Relaxed surfaces of HfMg3Ir4 (Im-3m)

Miller indices refer to the conventional cell with roughly a = 6.3 Å. A slab's termination, or an adsorbate's site, needn't be the most stable one. Unless it was free, the lattice is the bulk crystal's, which may come from another functional.

A (110) slab (3 Hf, 12 Ir and 9 Mg atoms), relaxed in r2SCAN with the first 8 atoms held:
24
Lattice="5.4244 0 0 -1.8081 5.1142 0 0 0 26.0725" pbc="T T F"
Hf 0 0 11.929
Ir 2.712 0 11.929
Ir -0.904 2.557 11.929
Mg 1.808 2.557 11.929
Ir 0.904 1.279 14.143
Mg 3.616 1.279 14.143
Mg 0 3.836 14.143
Ir 2.712 3.836 14.143
Mg 0 0 7.315
Hf 1.808 2.557 7.513
Ir 2.712 0 7.6
Ir -0.904 2.557 7.6
Ir 0.89 1.259 9.697
Mg 3.602 1.288 9.744
Mg 0.014 3.826 9.744
Ir 2.726 3.855 9.697
Mg 0 0 16.207
Ir 2.712 0 16.393
Ir -0.904 2.557 16.393
Hf 1.808 2.557 16.415
Ir 0.771 1.09 18.392
Ir 2.845 4.024 18.392
Mg 3.457 1.391 18.755
Mg 0.159 3.723 18.755

A (321) slab (7 Hf, 28 Ir and 21 Mg atoms), relaxed in r2SCAN with the first 20 atoms held:
56
Lattice="5.4244 0 0 -1.8081 13.5308 0 0 0 26.718" pbc="T T F"
Mg 1.808 0.966 11.685
Ir 4.52 0.966 11.685
Ir 0.904 7.732 11.685
Hf 3.616 7.732 11.685
Mg 1.808 5.316 12.522
Ir 4.52 5.316 12.522
Ir 0.904 12.081 12.522
Mg 3.616 12.081 12.522
Hf 0 2.899 13.359
Ir 2.712 2.899 13.359
Ir -0.904 9.665 13.359
Mg 1.808 9.665 13.359
Ir 0.904 0.483 14.196
Mg 3.616 0.483 14.196
Mg 0 7.249 14.196
Ir 2.712 7.249 14.196
Ir 0.904 4.832 15.033
Mg 3.616 4.832 15.033
Hf 0 11.598 15.033
Ir 2.712 11.598 15.033
Mg 4.065 6.332 7.682
Ir 0.316 13.031 7.938
Mg 3.26 10.645 8.113
Hf 1.642 3.962 8.344
Ir 4.387 3.826 8.466
Ir 0.535 10.573 8.543
Mg 0.031 1.344 9.013
Ir 2.743 1.664 9.026
Mg 1.79 8.14 9.051
Ir -0.902 8.461 9.176
Ir -1.077 12.418 9.948
Ir 2.708 5.793 9.957
Hf 1.757 12.577 10.032
Mg 0.014 5.841 10.052
Ir 0.901 3.368 10.8
Ir 2.662 10.14 10.83
Mg 3.599 3.406 10.916
Mg -0.016 10.154 11.003
Mg 3.604 9.12 15.72
Mg 1.843 2.476 15.813
Ir 4.567 2.434 15.898
Ir 0.88 9.204 15.923
Mg 3.559 13.501 16.645
Ir 2.758 0.15 16.71
Hf 1.828 6.767 16.699
Ir -0.844 6.743 16.761
Ir 2.811 4.288 17.558
Ir -1.02 10.833 17.567
Mg 0.118 4.384 17.696
Mg 1.742 11.23 17.719
Ir 1.063 1.807 18.246
Ir 2.913 8.715 18.157
Hf 3.732 2.002 18.365
Mg 0.219 8.61 18.544
Ir -0.353 12.897 18.654
Mg 3.4 6.28 19.158

A (211) slab (4 Hf, 16 Ir and 12 Mg atoms), relaxed in r2SCAN:
32
Lattice="5.4244 0 0 0 8.858 0 0 0 25.2283" pbc="T T F"
Mg 0.019 2.112 7.528
Ir 2.744 2.323 7.871
Mg 3.805 4.633 8.628
Hf 3.423 0.045 8.778
Ir 1.036 4.245 8.86
Ir 0.744 8.785 8.944
Mg 1.901 6.566 9.955
Ir 4.635 6.769 9.969
Ir 4.448 2.209 10.092
Mg 1.729 2.128 10.229
Ir 2.77 4.416 11.281
Hf 0.026 4.464 11.261
Mg 5.377 0.045 11.435
Ir 2.697 8.821 11.369
Mg 3.669 6.634 12.562
Ir 0.98 6.672 12.555
Ir 0.828 2.243 12.673
Mg 3.564 2.205 12.666
Mg 1.855 4.474 13.794
Ir 4.536 4.392 13.86
Ir 4.463 8.845 13.948
Hf 1.782 0.035 13.968
Mg 0.079 6.557 15
Ir 2.785 6.638 15.136
Mg 5.332 2.137 15.273
Ir 2.597 2.34 15.259
Ir 1.064 4.356 16.284
Ir 0.772 8.674 16.368
Hf 3.809 4.474 16.45
Mg 3.427 0.204 16.6
Ir 4.488 6.752 17.357
Mg 1.789 6.541 17.7

A (310) slab (6 Hf, 24 Ir and 18 Mg atoms), relaxed in r2SCAN with the first 16 atoms held:
48
Lattice="6.2635 0 0 -3.1318 9.9035 0 0 0 25.8939" pbc="T T F"
Ir 1.566 1.981 11.461
Ir 4.698 1.981 11.461
Mg 0 6.932 11.461
Mg 3.132 6.932 11.461
Mg 0 0 12.452
Hf 3.132 0 12.452
Ir -1.566 4.952 12.452
Ir 1.566 4.952 12.452
Mg 0 2.971 13.442
Mg 3.132 2.971 13.442
Ir -1.566 7.923 13.442
Ir 1.566 7.923 13.442
Ir 1.566 0.99 14.432
Ir 4.698 0.99 14.432
Mg 0 5.942 14.432
Hf 3.132 5.942 14.432
Mg 0 4.839 7.525
Ir 1.384 0.193 7.712
Ir 4.88 0.193 7.712
Mg 3.132 4.691 7.652
Mg 0 8.044 8.317
Ir 1.472 2.831 8.521
Ir 4.791 2.831 8.521
Hf 3.132 7.998 8.465
Ir -1.556 6 9.374
Ir 1.556 6 9.374
Mg 3.132 0.992 9.512
Mg 0 0.941 9.704
Hf 0 3.977 10.412
Mg 3.132 3.97 10.433
Ir -1.544 8.874 10.451
Ir 1.544 8.874 10.451
Mg 0 8.897 15.417
Ir 1.564 4.008 15.452
Ir 4.7 4.008 15.452
Mg 3.132 8.904 15.463
Mg 3.132 1.987 16.212
Hf 0 2.013 16.396
Ir -1.54 6.895 16.527
Ir 1.54 6.895 16.527
Ir 1.62 0.057 17.446
Ir 4.644 0.057 17.446
Mg 3.132 4.917 17.494
Mg 0 4.83 17.565
Ir 1.721 2.661 18.209
Ir 4.543 2.661 18.209
Hf 0 8.089 18.267
Mg 3.132 8.083 18.306
